Relaxed crystal structures

RhSb (Pnma), relaxed in PBE:
{"group": "Pnma", "cell": {"a": 6.037, "b": 3.923, "c": 6.418}, "sites": [["Rh", "4c", 0.006, 0.25, 0.1942], ["Sb", "4c", 0.1966, 0.25, 0.592]]}

WOs (Pnma), relaxed in PBE:
{"group": "Pnma", "cell": {"a": 4.948, "b": 4.465, "c": 5.543}, "sites": [["Os", "4c", 0.0869, 0.25, 0.1286], ["W", "4c", 0.1122, 0.25, 0.6143]]}

WOs (Pmma), no spin, relaxed in PBE:
{"group": "Pmma", "cell": {"a": 4.503, "b": 2.808, "c": 4.821}, "sites": [["Os", "2e", 0.25, 0, 0.3234], ["W", "2f", 0.25, 0.5, 0.8241]]}

ZrIr (Pnma), relaxed in PBE:
{"group": "Pnma", "cell": {"a": 6.154, "b": 4.468, "c": 5.405}, "sites": [["Zr", "4c", 0.1739, 0.25, 0.1392], ["Ir", "4c", 0.0454, 0.25, 0.6691]]}

TaOs (Pnma), relaxed in PBE:
{"group": "Pnma", "cell": {"a": 5.347, "b": 4.513, "c": 5.464}, "sites": [["Ta", "4c", 0.1403, 0.25, 0.1249], ["Os", "4c", 0.0816, 0.25, 0.6497]]}

TaIr (Pnma), relaxed in PBE:
{"group": "Pnma", "cell": {"a": 5.276, "b": 4.498, "c": 5.549}, "sites": [["Ta", "4c", 0.1425, 0.25, 0.1172], ["Ir", "4c", 0.0763, 0.25, 0.6384]]}
